Relaxed crystal structures

Ba2Y2Mn4O11 (Cmmm), relaxed in r2SCAN+U:
{"group": "Cmmm", "cell": {"a": 8.126, "b": 15.201, "c": 3.786}, "sites": [["Ba", "4e", 0.25, 0.25, 0], ["Y", "4g", 0.2735, 0, 0], ["Mn", "4j", 0, 0.1113, 0.5], ["Mn", "4j", 0, 0.3758, 0.5], ["O", "2c", 0.5, 0, 0.5], ["O", "4i", 0, 0.0907, 0], ["O", "4i", 0, 0.3866, 0], ["O", "4j", 0, 0.2516, 0.5], ["O", "8q", 0.2324, 0.0991, 0.5]]}

Y2Mn6O9 (P-31m), relaxed in r2SCAN+U:
{"group": "P-31m", "cell": {"a": 5.59, "c": 7.786}, "sites": [["Y", "2c", "1/3", "2/3", 0], ["Mn", "6k", 0.6725, 0, 0.3405], ["O", "6k", 0.3622, 0, 0.1792], ["O", "1b", 0, 0, 0.5], ["O", "2d", "1/3", "2/3", 0.5]]}

Y2Mn6O9 (C2/m), relaxed in r2SCAN+U:
{"group": "C2/m", "cell": {"a": 10.548, "b": 3.32, "c": 13.391, "beta": 112.74}, "sites": [["Y", "4i", 0.6815, 0, 0.219], ["Mn", "4i", 0.1262, 0, 0.9546], ["Mn", "4i", 0.0049, 0, 0.3383], ["Mn", "4i", 0.3378, 0, 0.4509], ["O", "4i", 0.6776, 0, 0.0528], ["O", "4i", 0.0303, 0, 0.1884], ["O", "4i", 0.3417, 0, 0.2926], ["O", "4i", 0.6693, 0, 0.3923], ["O", "2c", 0, 0, 0.5]]}

Y2Mn7O10 (C2/m), relaxed in r2SCAN+U:
{"group": "C2/m", "cell": {"a": 10.498, "b": 3.305, "c": 13.899, "beta": 99.4}, "sites": [["Y", "4i", 0.6172, 0, 0.1977], ["Mn", "4i", 0.1391, 0, 0.9587], ["Mn", "4i", 0.9058, 0, 0.3069], ["Mn", "4i", 0.2018, 0, 0.4062], ["Mn", "2d", 0, 0.5, 0.5], ["O", "4i", 0.6616, 0, 0.0478], ["O", "4i", 0.974, 0, 0.1706], ["O", "4i", 0.2555, 0, 0.2648], ["O", "4i", 0.5534, 0, 0.3551], ["O", "4i", 0.8524, 0, 0.4524]]}

Y2Mn6O9 (C2/m), relaxed in r2SCAN+U:
{"group": "C2/m", "cell": {"a": 10.408, "b": 3.29, "c": 13.084, "beta": 110.96}, "sites": [["Y", "4i", 0.3685, 0, 0.1072], ["Mn", "4i", 0.6879, 0, 0.2276], ["Mn", "4i", 0.0144, 0, 0.3412], ["Mn", "4i", 0.3358, 0, 0.4443], ["O", "4i", 0.7137, 0, 0.0753], ["O", "4i", 0.0261, 0, 0.1807], ["O", "4i", 0.3505, 0, 0.2825], ["O", "4i", 0.6766, 0, 0.3927], ["O", "2c", 0, 0, 0.5]]}

Y2Mn6O9 (C2/m), relaxed in r2SCAN:
{"group": "C2/m", "cell": {"a": 10.451, "b": 3.321, "c": 13.31, "beta": 112.69}, "sites": [["Y", "4i", 0.679, 0, 0.2191], ["Mn", "4i", 0.1264, 0, 0.9562], ["Mn", "4i", 0.003, 0, 0.3389], ["Mn", "4i", 0.3371, 0, 0.4511], ["O", "4i", 0.6781, 0, 0.0527], ["O", "4i", 0.0259, 0, 0.1885], ["O", "4i", 0.3396, 0, 0.2937], ["O", "4i", 0.6669, 0, 0.3925], ["O", "2c", 0, 0, 0.5]]}
